Relaxed structures from a DFT study of Ge on B's site beside a vacancy of N in free-standing monolayer h-BN

They can include metastable forms and reference structures, such as a clean host or a free molecule. Learned potentials proposed many of the starting structures, and made any amorphous part.

A slab (B80GeN80, charge +2), relaxed in r2SCAN+rVV10:
161
Lattice="22.4948 0 0 -11.2474 19.4811 0 0 0 16" pbc="T T F"
B 7.534 0.001 8.003
B 10.009 0.002 8.023
B 12.487 0.002 8.031
B 14.961 0.001 8.023
Ge 0 0.38 7.97
N 2.564 1.429 7.97
N 5.042 1.444 7.978
N 7.522 1.446 7.995
N 10.006 1.446 8.016
N 12.49 1.446 8.027
N 14.973 1.446 8.025
N 17.454 1.444 8.013
N 19.932 1.429 7.996
B 1.465 2.249 7.975
B 3.84 2.187 7.974
B 6.296 2.177 7.984
B 8.77 2.174 8.001
B 11.248 2.173 8.018
B 13.726 2.174 8.026
B 16.199 2.177 8.021
B 18.656 2.187 8.01
B 21.03 2.249 7.994
N -1.249 3.597 8.001
N 1.25 3.597 7.983
N 3.773 3.613 7.975
N 6.269 3.615 7.979
N 8.759 3.615 7.992
N 11.248 3.615 8.01
N 13.736 3.615 8.023
N 16.227 3.615 8.025
N 18.722 3.613 8.018
B 0 4.348 7.997
B 5.039 4.348 7.976
B 7.522 4.343 7.982
B 10.006 4.342 7.997
B 12.49 4.342 8.013
B 14.973 4.343 8.024
B 17.457 4.348 8.024
B 2.548 4.354 7.981
B 19.948 4.354 8.015
N -2.507 5.768 8.022
N 0 5.755 8.006
N 2.507 5.768 7.987
N 5.012 5.778 7.976
N 7.509 5.781 7.976
N 10.002 5.782 7.987
N 12.494 5.782 8.005
N 14.987 5.781 8.021
N 17.484 5.778 8.028
B -1.259 6.499 8.019
B 1.259 6.499 8
B 3.771 6.504 7.983
B 6.268 6.506 7.974
B 8.759 6.506 7.978
B 11.248 6.506 7.991
B 13.737 6.506 8.01
B 16.228 6.506 8.024
B 18.725 6.504 8.028
N -3.754 7.933 8.031
N -1.251 7.924 8.026
N 1.252 7.924 8.008
N 3.755 7.933 7.987
N 6.256 7.942 7.973
N 8.753 7.945 7.972
N 11.248 7.947 7.982
N 13.743 7.946 8.002
N 16.24 7.942 8.022
B -2.506 8.657 8.032
B 0 8.655 8.021
B 2.506 8.657 8.001
B 5.009 8.662 7.98
B 7.507 8.666 7.97
B 10.001 8.668 7.973
B 12.494 8.668 7.988
B 14.989 8.666 8.009
B 17.487 8.662 8.027
N -5.001 10.099 8.025
N -2.5 10.091 8.035
N 0 10.088 8.028
N 2.5 10.091 8.007
N 5.001 10.099 7.983
N 7.502 10.107 7.968
N 10 10.11 7.967
N 12.496 10.11 7.98
N 14.994 10.107 8.003
B -3.751 10.817 8.031
B -1.25 10.815 8.035
B 1.251 10.815 8.021
B 3.751 10.817 7.998
B 6.252 10.822 7.975
B 8.751 10.827 7.965
B 11.248 10.828 7.97
B 13.745 10.827 7.987
B 16.244 10.822 8.012
N -6.247 12.264 8.007
N -3.747 12.257 8.03
N -1.248 12.254 8.038
N 1.249 12.254 8.027
N 3.748 12.257 8.003
N 6.248 12.264 7.978
N 8.75 12.273 7.963
N 11.248 12.276 7.965
N 13.746 12.273 7.981
B -7.495 12.982 7.991
B -4.994 12.978 8.017
B -2.496 12.977 8.035
B 0 12.977 8.035
B 2.497 12.977 8.019
B 4.995 12.978 7.993
B 7.496 12.982 7.971
B 9.998 12.988 7.962
B 12.498 12.988 7.97
N -7.492 14.429 7.986
N -4.991 14.422 8.013
N -2.495 14.42 8.034
N 0 14.42 8.038
N 2.495 14.42 8.024
N 4.992 14.422 7.998
N 7.493 14.429 7.974
N 9.998 14.443 7.962
N 12.498 14.442 7.966
B -8.737 15.139 7.973
B -6.234 15.136 7.996
B -3.738 15.14 8.022
B -1.246 15.142 8.037
B 1.246 15.142 8.033
B 3.739 15.14 8.014
B 6.234 15.136 7.989
B 8.738 15.14 7.969
B 11.248 15.151 7.963
N -8.731 16.596 7.969
N -6.227 16.585 7.99
N -3.736 16.587 8.017
N -1.245 16.587 8.035
N 1.246 16.587 8.035
N 3.736 16.587 8.018
N 6.228 16.585 7.994
N 8.731 16.596 7.973
N 11.248 16.622 7.962
B -9.975 17.294 7.963
B -7.46 17.291 7.977
B -4.971 17.305 8.001
B -2.485 17.31 8.024
B 0 17.311 8.035
B 2.486 17.31 8.028
B 4.972 17.305 8.009
B 7.461 17.291 7.986
B 9.976 17.294 7.968
N -7.427 18.748 7.973
N 7.428 18.748 7.994
N -9.879 18.76 7.962
N -4.962 18.755 7.994
N -2.483 18.756 8.018
N 0 18.756 8.032
N 2.483 18.756 8.029
N 4.962 18.755 8.014
N 9.88 18.76 7.973
B -8.628 19.451 7.967
B -6.178 19.479 7.981
B 6.179 19.479 8.007
B 8.628 19.451 7.987

A slab (B80GeN80, charge +2, net moment 2 μB), relaxed in r2SCAN+rVV10:
161
Lattice="22.4948 0 0 -11.2474 19.4811 0 0 0 16" pbc="T T F"
B 1.413 2.166 7.728
N 1.253 3.56 7.828
B 6.238 15.146 7.846
N 6.228 16.589 7.826
N 8.738 16.616 7.844
B 7.468 17.309 7.827
N 9.897 18.797 7.779
B 14.965 0.001 7.91
B 17.436 0 7.889
N 2.586 1.431 7.942
N 14.969 1.445 7.94
N 17.446 1.444 7.938
N 3.775 3.606 7.939
B 2.526 4.317 7.895
N 2.504 5.749 7.925
B 1.251 6.468 7.95
B 3.758 6.486 7.939
N 3.751 7.924 7.935
B 2.5 8.64 7.939
B 5.001 8.655 7.937
N 2.498 10.084 7.935
N 5 10.097 7.92
N 7.501 10.111 7.945
B 3.747 10.813 7.917
B 6.25 10.824 7.919
N 3.746 12.255 7.901
N 6.248 12.268 7.894
N 8.751 12.283 7.937
B 2.497 12.973 7.921
B 4.993 12.98 7.882
B 7.497 12.996 7.898
N 2.494 14.417 7.912
N 4.991 14.423 7.86
N 7.496 14.44 7.868
N 10.001 14.459 7.945
B 3.74 15.143 7.877
B 8.743 15.166 7.884
N 3.734 16.586 7.873
B 2.488 17.309 7.917
B 4.974 17.309 7.852
B 9.986 17.345 7.868
N 2.481 18.754 7.928
N 4.96 18.755 7.873
N 7.429 18.754 7.857
B 8.642 19.468 7.894
B 12.486 -0.001 7.978
Ge 0.001 0.492 8
N 12.489 1.444 7.992
B 3.83 2.177 7.997
B 11.248 2.172 8.028
B 13.729 2.171 7.977
B 16.204 2.173 7.958
B 18.666 2.177 8.017
N 6.27 3.614 8.032
N 11.248 3.615 8.032
N 13.735 3.615 8.002
N 16.226 3.614 8.004
B 0.001 4.291 7.998
B 5.027 4.338 7.978
B 7.516 4.341 8.033
B 10.005 4.34 8.04
B 12.49 4.34 8.023
B 14.979 4.341 8.014
B 17.469 4.338 8.046
N 0 5.725 7.996
N 5.011 5.773 7.96
N 7.508 5.781 8.007
N 10.001 5.784 8.03
N 12.494 5.784 8.034
N 14.988 5.781 8.041
B -1.25 6.468 8.044
B 6.261 6.501 7.976
B 8.754 6.506 8.012
B 11.248 6.51 8.032
B 13.742 6.506 8.044
N -1.248 7.908 8.035
N 1.249 7.908 7.956
N 6.254 7.942 7.957
N 8.752 7.949 7.995
N 11.248 7.952 8.03
B 0 8.637 7.994
B 7.503 8.67 7.966
B 10.001 8.673 8.007
B 12.494 8.673 8.047
N 0 10.078 7.993
N 10 10.118 7.995
B -1.247 10.804 8.03
B 1.248 10.804 7.959
B 8.749 10.837 7.959
B 11.248 10.843 8.022
N -1.248 12.248 8.035
N 1.248 12.248 7.956
N 11.248 12.288 8.017
B 0 12.973 7.996
B 10 13.009 7.966
N 0 14.415 7.999
B -1.244 15.139 8.049
B 1.245 15.139 7.954
B 11.248 15.187 8.009
N 1.244 16.584 7.957
N 11.248 16.65 8.006
B 0 17.31 8.01
N 0 18.753 8.017
B 5.06 0 8.13
B 7.53 0.001 8.121
B 10.009 -0.002 8.061
N 5.05 1.444 8.085
N 7.526 1.445 8.099
N 10.007 1.444 8.058
N 19.91 1.431 8.064
B 6.292 2.173 8.075
B 8.767 2.171 8.073
N 8.76 3.615 8.053
N 18.721 3.606 8.075
B 19.971 4.317 8.109
N -2.503 5.749 8.077
N 17.485 5.773 8.064
B 16.235 6.5 8.059
B 18.738 6.486 8.071
N -3.75 7.924 8.072
N 13.743 7.949 8.057
N 16.241 7.942 8.074
B -2.499 8.64 8.057
B 14.993 8.67 8.073
B 17.495 8.655 8.08
N -4.999 10.097 8.092
N -2.497 10.083 8.059
N 12.496 10.118 8.051
N 14.994 10.111 8.088
B -6.249 10.824 8.102
B -3.746 10.813 8.085
B 13.747 10.837 8.078
N -6.248 12.268 8.122
N -3.745 12.255 8.1
N 13.745 12.283 8.092
B -7.497 12.996 8.122
B -4.992 12.98 8.125
B -2.496 12.973 8.076
B 12.495 13.009 8.063
N -7.495 14.44 8.148
N -4.99 14.423 8.148
N -2.493 14.417 8.089
N 12.495 14.46 8.077
B -3.739 15.143 8.13
B -8.742 15.166 8.133
N -3.734 16.585 8.141
N -1.244 16.584 8.057
B -9.986 17.345 8.141
B -2.487 17.308 8.103
N -2.48 18.754 8.102
B -8.641 19.468 8.113
N -1.251 3.56 8.171
B -6.238 15.146 8.167
N -8.738 16.616 8.169
N -6.227 16.589 8.188
B -7.467 17.309 8.186
B -4.974 17.309 8.165
N -9.896 18.797 8.225
N -7.428 18.754 8.157
N -4.959 18.755 8.15
B 21.084 2.166 8.272

A slab (B80GeN80), relaxed in r2SCAN+rVV10:
161
Lattice="22.4948 0 0 -11.2474 19.4811 0 0 0 16" pbc="T T F"
B 7.485 0 7.22
B 9.993 0.001 7.199
B 12.503 0.001 7.198
B 15.011 -0.001 7.219
N 7.474 1.444 7.24
N 9.991 1.444 7.215
N 12.505 1.444 7.208
N 15.022 1.443 7.222
B 8.733 2.161 7.243
B 11.248 2.162 7.225
B 13.763 2.161 7.225
B -1.252 15.156 7.238
N -3.756 16.598 7.236
N -1.252 16.599 7.21
N 1.253 16.599 7.221
B -2.506 17.319 7.21
B 0 17.319 7.204
B 2.506 17.319 7.226
N -5.013 18.762 7.239
N -2.508 18.763 7.2
N 0 18.763 7.193
N 2.509 18.763 7.205
N 5.014 18.761 7.246
N 4.948 1.444 7.302
N 17.549 1.443 7.283
B 6.213 2.16 7.282
B 16.283 2.159 7.255
B 18.816 2.155 7.337
N 6.228 3.602 7.316
N 8.738 3.604 7.281
N 11.248 3.605 7.26
N 13.758 3.604 7.253
N 16.268 3.602 7.272
N 18.778 3.598 7.335
B 7.486 4.323 7.318
B 9.994 4.324 7.292
B 12.502 4.324 7.276
B 15.01 4.322 7.276
B 17.517 4.32 7.309
N 9.995 5.766 7.34
N 12.5 5.766 7.32
N 15.005 5.766 7.31
N 17.508 5.764 7.329
B 13.752 6.487 7.335
B 16.254 6.488 7.329
N -2.5 10.106 7.342
B -3.751 10.826 7.337
B -1.251 10.829 7.333
N -3.751 12.268 7.316
N -1.25 12.271 7.302
N 1.251 12.271 7.323
B -5.002 12.989 7.335
B -2.502 12.992 7.29
B 0 12.993 7.292
B 2.502 12.992 7.329
N -5.003 14.432 7.313
N -2.502 14.434 7.258
N 0 14.435 7.256
N 2.502 14.434 7.292
B -3.755 15.155 7.266
B 1.252 15.156 7.254
B 3.755 15.154 7.306
N -6.256 16.595 7.34
N 3.757 16.598 7.265
B -5.01 17.317 7.265
B 5.011 17.317 7.29
B -6.269 19.478 7.292
B 6.27 19.477 7.29
N 2.389 1.435 7.429
N 20.108 1.435 7.418
B -1.126 2.18 7.438
B 1.127 2.18 7.449
B 3.681 2.156 7.361
N -1.222 3.61 7.437
N 3.718 3.598 7.375
B -2.483 4.327 7.389
B 2.483 4.327 7.423
B 4.979 4.321 7.358
B 0 4.364 7.443
N -2.49 5.771 7.384
N 0 5.792 7.429
N 2.49 5.771 7.425
N 4.987 5.765 7.388
N 7.49 5.765 7.36
B -3.742 6.492 7.356
B -1.251 6.507 7.402
B 1.251 6.508 7.424
B 3.743 6.492 7.41
B 6.241 6.488 7.388
B 8.744 6.487 7.373
B 11.248 6.487 7.355
N -3.746 7.936 7.356
N -1.25 7.946 7.384
N 1.25 7.946 7.407
N 3.746 7.936 7.413
N 6.245 7.931 7.416
N 8.746 7.93 7.417
N 11.248 7.93 7.406
N 13.75 7.93 7.376
N 16.25 7.931 7.352
B -4.997 8.657 7.354
B -2.501 8.665 7.361
B 0 8.668 7.384
B 2.501 8.665 7.403
B 4.998 8.657 7.418
B 7.497 8.654 7.432
B 9.997 8.653 7.436
B 12.498 8.653 7.415
B 14.999 8.654 7.377
N -4.999 10.1 7.354
N 0 10.108 7.357
N 2.5 10.106 7.385
N 4.999 10.1 7.42
N 14.997 10.097 7.402
B -6.25 10.822 7.378
B 1.251 10.829 7.356
B 3.751 10.826 7.393
B 6.25 10.822 7.442
B 13.746 10.82 7.449
N -6.25 12.265 7.38
N 3.751 12.268 7.371
N 6.25 12.264 7.442
B 5.002 12.989 7.393
B 14.994 12.987 7.433
N -7.501 14.429 7.438
N 5.003 14.431 7.365
B -6.255 15.152 7.363
B 6.255 15.152 7.408
N 6.256 16.594 7.373
B -7.508 17.314 7.433
N -7.505 18.759 7.383
N 7.506 18.758 7.39
N 1.222 3.609 7.455
N 7.498 10.097 7.459
N 9.998 10.095 7.484
N 12.498 10.096 7.461
B 8.749 10.82 7.49
B 11.248 10.819 7.502
N 8.75 12.263 7.522
N 13.746 12.263 7.481
B 7.501 12.986 7.485
N 7.501 14.428 7.483
B 13.745 15.151 7.539
B 7.508 17.314 7.454
N 11.248 12.261 7.557
B 10 12.988 7.572
B 12.496 12.988 7.552
N 10 14.43 7.633
N 12.496 14.43 7.615
B 8.751 15.151 7.568
N -8.749 16.591 7.567
N 8.75 16.591 7.587
B -8.755 19.459 7.582
B 8.757 19.459 7.581
B 11.248 15.16 7.703
N 11.249 16.598 7.849
B -9.984 17.321 7.802
B 9.987 17.322 7.809
N -9.908 18.742 7.96
N 9.91 18.744 7.961
Ge 0.002 0.278 8.807

A slab (B80GeN80), relaxed in r2SCAN+rVV10:
161
Lattice="22.4948 0 0 -11.2474 19.4811 0 0 0 16" pbc="T T F"
B 1.359 2.096 7.497
N 1.24 3.531 7.677
N 3.771 3.599 7.743
B 2.499 4.289 7.733
N 9.9 18.832 7.704
N 2.59 1.426 7.77
B 3.817 2.164 7.827
B 5.017 4.329 7.803
N 2.496 5.733 7.8
N 5.007 5.769 7.795
B 3.747 6.472 7.803
B 6.255 6.498 7.834
N 3.747 7.917 7.826
N 6.252 7.94 7.833
B 4.997 8.651 7.829
N 4.998 10.095 7.838
B 6.248 10.827 7.845
N 6.249 12.272 7.842
N 7.498 14.45 7.841
B 6.238 15.154 7.838
N 6.227 16.594 7.844
N 8.741 16.634 7.826
B 7.471 17.323 7.846
B 9.99 17.395 7.829
N 6.268 3.612 7.881
B 7.512 4.339 7.912
N 7.507 5.782 7.88
B 1.243 6.446 7.894
B 8.753 6.508 7.922
N 1.245 7.895 7.919
N 8.752 7.952 7.909
B 2.493 8.63 7.875
B 7.501 8.67 7.866
N 2.496 10.077 7.894
N 7.502 10.114 7.862
N 10 10.125 7.949
B 3.745 10.808 7.865
B 8.751 10.846 7.898
N 3.745 12.253 7.873
N 8.753 12.292 7.887
B 2.495 12.971 7.92
B 4.994 12.982 7.852
B 7.499 13.005 7.854
B 10.001 13.027 7.934
N 2.493 14.415 7.927
N 4.991 14.425 7.852
N 10.003 14.476 7.917
B 3.739 15.142 7.891
B 8.748 15.189 7.859
N 3.733 16.586 7.909
B 4.977 17.312 7.898
N 7.429 18.759 7.926
B 5.053 0.001 8.047
B 12.488 0 8.025
B 14.968 0 7.996
B 17.443 0.001 7.993
B 19.906 0 7.951
Ge 0.001 0.606 7.997
N 5.05 1.444 7.956
N 7.526 1.445 8.02
N 10.006 1.446 8.044
N 12.489 1.445 8.041
N 14.969 1.445 8.047
B 6.286 2.17 7.953
B 8.765 2.172 8.014
B 11.248 2.173 8.041
N 8.758 3.617 7.975
N 11.248 3.618 8.037
B 0.001 4.241 8.001
B 10.003 4.343 7.997
N 0.001 5.701 8.002
N 10.001 5.787 7.979
B 11.248 6.512 8.022
N 11.248 7.956 8.015
B 0.001 8.623 8.012
B 10 8.679 7.957
N 0.001 10.07 8.019
B 1.247 10.798 7.958
B 11.248 10.852 8.004
N 1.248 12.244 7.968
N 11.248 12.299 8.001
B 0.001 12.967 8.032
N 0 14.412 8.038
B 1.246 15.138 7.985
B 11.248 15.219 8.002
N 1.244 16.582 7.995
N 11.248 16.678 8.001
B 0 17.308 8.044
B 2.487 17.309 7.962
N 0 18.753 8.046
N 2.481 18.754 7.988
N 4.96 18.756 7.956
B 2.589 0 8.061
B 7.527 0.001 8.074
B 10.007 0 8.063
N 17.445 1.444 8.082
B 13.73 2.172 8.06
B 16.21 2.17 8.098
N 13.737 3.617 8.091
B 12.493 4.343 8.067
B 14.984 4.339 8.141
N 12.494 5.787 8.073
B -1.241 6.445 8.116
B 13.742 6.508 8.12
N -1.244 7.895 8.1
N 13.744 7.952 8.121
B 12.496 8.679 8.067
N -2.495 10.077 8.143
N 12.496 10.125 8.064
B -1.246 10.798 8.086
B 13.745 10.846 8.116
N -1.247 12.244 8.089
N 13.743 12.292 8.123
B -2.494 12.971 8.138
B 12.495 13.027 8.072
N -2.493 14.415 8.142
N 12.492 14.476 8.088
B -1.245 15.138 8.092
N -1.244 16.582 8.09
B -2.487 17.309 8.117
N -7.429 18.759 8.101
N -4.96 18.756 8.102
N -2.481 18.754 8.094
N 19.906 1.426 8.238
B 18.68 2.164 8.194
N 16.228 3.612 8.165
B 17.48 4.329 8.227
N -2.494 5.733 8.211
N 14.989 5.782 8.163
N 17.49 5.769 8.232
B 16.241 6.498 8.199
B 18.749 6.472 8.218
N -3.746 7.917 8.198
N 16.244 7.94 8.195
B -2.492 8.63 8.151
B -4.996 8.651 8.198
B 14.995 8.67 8.16
N -4.997 10.095 8.193
N 14.994 10.114 8.159
B -6.247 10.827 8.182
B -3.744 10.808 8.173
N -6.249 12.272 8.187
N -3.744 12.252 8.175
B -7.498 13.005 8.166
B -4.993 12.982 8.19
N -7.498 14.45 8.181
N -4.99 14.425 8.197
B -3.739 15.142 8.171
B -8.747 15.189 8.154
B -6.238 15.154 8.199
N -8.742 16.634 8.188
N -6.227 16.594 8.197
N -3.733 16.586 8.16
B -7.471 17.323 8.18
B -4.977 17.313 8.158
B -9.991 17.395 8.176
N -1.238 3.531 8.324
N 18.726 3.599 8.276
B 19.998 4.289 8.276
N -9.901 18.832 8.298
B 21.139 2.096 8.503

A slab (B80GeN80, charge +1, net moment 1 μB), relaxed in r2SCAN+rVV10:
161
Lattice="22.4948 0 0 -11.2474 19.4811 0 0 0 16" pbc="T T F"
B 1.41 2.165 7.738
N 6.23 16.59 7.748
B 12.487 0 7.85
B 14.964 0.001 7.796
B 17.435 0.001 7.81
N 14.97 1.446 7.822
B 13.727 2.173 7.848
N 1.251 3.56 7.827
N 5 10.097 7.846
B 6.25 10.825 7.837
N 3.747 12.255 7.831
N 6.249 12.268 7.814
B 4.995 12.98 7.805
B 7.498 12.994 7.821
N 2.494 14.418 7.83
N 4.992 14.424 7.779
N 7.497 14.441 7.797
B 3.74 15.141 7.79
B 6.238 15.145 7.769
B 8.745 15.165 7.827
N 3.735 16.586 7.775
N 8.74 16.617 7.796
B 2.486 17.309 7.808
B 4.975 17.309 7.76
B 7.469 17.308 7.765
B 9.987 17.344 7.842
N 2.482 18.755 7.806
N 4.962 18.756 7.775
N 7.431 18.755 7.797
N 9.899 18.798 7.76
B 10.008 0 7.947
N 10.007 1.445 7.934
N 12.489 1.446 7.856
N 17.448 1.446 7.86
B 11.248 2.173 7.893
B 16.203 2.175 7.861
N 3.774 3.606 7.914
N 8.76 3.616 7.938
N 11.248 3.616 7.896
N 13.736 3.616 7.877
N 16.226 3.615 7.914
B 2.525 4.319 7.879
B 5.029 4.339 7.926
B 7.518 4.341 7.936
B 10.005 4.342 7.912
B 12.491 4.342 7.893
B 14.978 4.342 7.91
N 2.503 5.749 7.899
N 5.01 5.773 7.898
N 7.508 5.782 7.907
N 10.002 5.785 7.906
N 12.494 5.785 7.913
N 14.988 5.782 7.947
B 1.251 6.47 7.931
B 3.759 6.487 7.893
B 6.262 6.502 7.893
B 8.756 6.508 7.9
B 11.248 6.509 7.912
B 13.739 6.508 7.941
N 1.249 7.908 7.929
N 3.751 7.924 7.881
N 6.254 7.941 7.872
N 8.752 7.95 7.888
N 11.248 7.952 7.922
B 2.5 8.642 7.896
B 5.003 8.656 7.865
B 7.504 8.669 7.871
B 10.001 8.674 7.903
N 2.498 10.083 7.884
N 7.502 10.111 7.855
N 10 10.119 7.903
B 1.249 10.806 7.914
B 3.748 10.812 7.852
B 8.751 10.837 7.871
B 11.248 10.841 7.943
N 1.248 12.248 7.899
N 8.752 12.283 7.859
B 0 12.972 7.94
B 2.496 12.974 7.851
B 10 13.008 7.901
N 0 14.416 7.928
N 10.001 14.461 7.893
B 1.246 15.14 7.869
N 1.244 16.584 7.854
B 0 17.309 7.906
N 0 18.754 7.897
B 8.643 19.468 7.858
B 7.532 0.001 8.045
Ge 0 0.491 8.01
N 2.583 1.431 7.951
N 7.526 1.446 8.014
N 19.91 1.431 8.035
B 3.83 2.177 7.982
B 6.293 2.174 8.012
B 8.769 2.173 7.962
B 18.665 2.177 7.966
N 6.269 3.614 7.96
N 18.72 3.606 8.03
B -0.001 4.292 7.995
B 17.466 4.339 7.983
N 0 5.725 7.988
N 17.485 5.773 8.01
B -1.251 6.47 8.032
B 16.233 6.503 7.99
B 18.735 6.487 8.038
N -3.751 7.925 8.044
N -1.248 7.908 8.019
N 13.743 7.95 7.968
N 16.241 7.941 8.016
B -2.5 8.643 8.037
B 0 8.638 7.971
B 12.495 8.674 7.954
B 14.991 8.669 8.006
B 17.492 8.656 8.042
N -2.498 10.083 8.036
N 0 10.078 7.962
N 12.496 10.118 7.973
N 14.994 10.111 8.034
B -1.248 10.806 7.999
B 13.745 10.837 8.019
N -1.248 12.249 7.994
N 11.248 12.289 7.954
N 13.744 12.283 8.047
B -2.495 12.974 8.036
B 12.496 13.008 8.016
N -2.493 14.418 8.038
N 12.495 14.46 8.045
B -1.245 15.14 7.98
B 11.248 15.185 7.976
N -1.244 16.585 7.971
N 11.248 16.65 7.988
B -2.485 17.309 8.024
N -2.481 18.755 8.01
B 5.062 0 8.102
N 5.049 1.445 8.052
B 19.968 4.319 8.087
N -2.503 5.749 8.058
N -4.999 10.097 8.06
B -6.249 10.825 8.063
B -3.747 10.813 8.058
N -6.248 12.268 8.09
N -3.746 12.255 8.069
B -7.497 12.994 8.089
B -4.994 12.98 8.095
N -7.496 14.441 8.124
N -4.99 14.424 8.116
B -6.236 15.145 8.14
B -3.738 15.141 8.084
B -8.743 15.165 8.112
N -3.733 16.587 8.086
B -9.986 17.344 8.139
B -4.973 17.309 8.122
N -4.96 18.756 8.101
B -8.642 19.468 8.123
N -1.253 3.56 8.165
N -8.738 16.616 8.16
N -6.227 16.59 8.163
B -7.466 17.308 8.174
N -9.897 18.797 8.242
N -7.429 18.755 8.151
B 21.08 2.167 8.262

A slab (B80GeN80, charge +1, net moment 1 μB), relaxed in r2SCAN+rVV10:
161
Lattice="22.4948 0 0 -11.2474 19.4811 0 0 0 16" pbc="T T F"
B 10.002 0.001 7.44
B 12.493 0.001 7.446
N 9.999 1.445 7.447
N 12.496 1.445 7.448
N -2.494 18.759 7.442
N 0 18.759 7.441
B 7.512 0 7.454
B 14.983 0 7.474
N 5.004 1.444 7.53
N 7.502 1.445 7.465
N 14.993 1.445 7.473
N 17.491 1.443 7.548
B 6.261 2.169 7.503
B 8.754 2.168 7.464
B 11.248 2.168 7.455
B 13.741 2.168 7.464
B 16.234 2.168 7.508
N 6.252 3.61 7.53
N 8.75 3.611 7.491
N 11.248 3.611 7.476
N 13.745 3.611 7.48
N 16.244 3.609 7.517
B 7.506 4.334 7.523
B 10 4.334 7.497
B 12.495 4.334 7.488
B 14.989 4.334 7.503
N 9.999 5.776 7.528
N 12.497 5.776 7.514
N 14.995 5.775 7.52
B 11.248 6.499 7.536
B 13.743 6.499 7.526
B 16.24 6.498 7.541
N 13.746 7.94 7.55
N -3.749 12.261 7.542
N -1.249 12.26 7.545
B -4.998 12.983 7.548
B -2.499 12.983 7.529
B 0 12.983 7.538
N -4.996 14.426 7.534
N -2.498 14.425 7.503
N 0 14.425 7.507
N 2.498 14.425 7.532
B -3.746 15.146 7.503
B -1.248 15.147 7.489
B 1.249 15.147 7.502
B 3.746 15.146 7.54
N -3.745 16.591 7.477
N -1.248 16.591 7.461
N 1.248 16.591 7.473
N 3.745 16.591 7.509
B -4.989 17.31 7.496
B -2.494 17.313 7.456
B 0 17.314 7.456
B 2.495 17.313 7.477
B 4.989 17.31 7.533
N -4.984 18.758 7.472
N 2.494 18.758 7.458
N 4.984 18.757 7.504
B -6.218 19.477 7.518
B 6.218 19.477 7.55
B 3.776 2.172 7.598
B 18.72 2.172 7.609
N 3.751 3.606 7.609
N 18.745 3.605 7.603
B 5.013 4.335 7.576
B 17.483 4.335 7.557
B 19.977 4.337 7.65
N -2.499 5.765 7.63
N 5.001 5.771 7.596
N 7.501 5.775 7.554
N 17.494 5.771 7.56
B -1.254 6.497 7.644
B 3.758 6.496 7.625
B 6.256 6.498 7.585
B 8.752 6.499 7.556
B 18.738 6.496 7.588
N -3.75 7.932 7.578
N -1.25 7.929 7.619
N 1.25 7.93 7.637
N 3.751 7.933 7.625
N 6.251 7.937 7.604
N 8.75 7.94 7.586
N 11.248 7.941 7.567
N 16.244 7.937 7.55
B -2.503 8.657 7.59
B 0 8.657 7.618
B 2.503 8.658 7.625
B 5.003 8.659 7.616
B 7.502 8.662 7.605
B 10 8.663 7.593
B 12.496 8.663 7.573
B 14.993 8.662 7.556
B 17.492 8.659 7.561
N -5 10.099 7.559
N -2.5 10.095 7.571
N 0 10.094 7.593
N 2.5 10.096 7.609
N 5 10.099 7.617
N 7.5 10.103 7.625
N 9.999 10.106 7.625
N 12.496 10.106 7.604
N 14.995 10.104 7.572
B -6.25 10.823 7.566
B -3.75 10.82 7.557
B -1.25 10.819 7.57
B 1.25 10.819 7.589
B 3.751 10.82 7.606
B 6.251 10.823 7.623
B 8.75 10.826 7.639
B 11.248 10.828 7.636
B 13.745 10.827 7.601
N -6.249 12.265 7.57
N 1.25 12.26 7.563
N 3.749 12.261 7.589
N 6.249 12.265 7.625
N 13.745 12.271 7.63
B -7.498 12.987 7.605
B 2.499 12.983 7.561
B 4.998 12.983 7.599
N -7.497 14.432 7.617
N 4.996 14.426 7.581
B -6.243 15.144 7.568
B 6.243 15.144 7.614
N -6.24 16.589 7.554
N 6.24 16.589 7.598
B -7.481 17.303 7.628
N -7.46 18.753 7.595
N 7.459 18.752 7.634
N 2.5 1.431 7.676
N 19.995 1.43 7.695
B 1.332 2.206 7.723
B 21.163 2.206 7.729
N -1.24 3.597 7.712
N 1.24 3.597 7.714
B 0 4.345 7.704
B 2.519 4.338 7.66
N 0 5.765 7.674
N 2.5 5.766 7.653
B 1.255 6.497 7.658
N 8.75 12.271 7.667
N 11.248 12.273 7.68
B 7.498 12.986 7.652
B 9.999 12.992 7.702
B 12.497 12.993 7.682
N 7.497 14.431 7.662
N 12.496 14.441 7.739
B -8.744 15.15 7.694
B 8.744 15.149 7.728
N -8.739 16.598 7.729
B 7.481 17.303 7.669
N 9.999 14.441 7.758
B 11.248 15.162 7.81
N 8.739 16.597 7.763
B -8.68 19.452 7.754
B 8.68 19.452 7.783
N 11.249 16.617 7.927
B -9.979 17.315 7.898
B 9.981 17.314 7.918
N -9.888 18.758 8.008
N 9.89 18.757 8.032
Ge 0.005 0.357 8.56
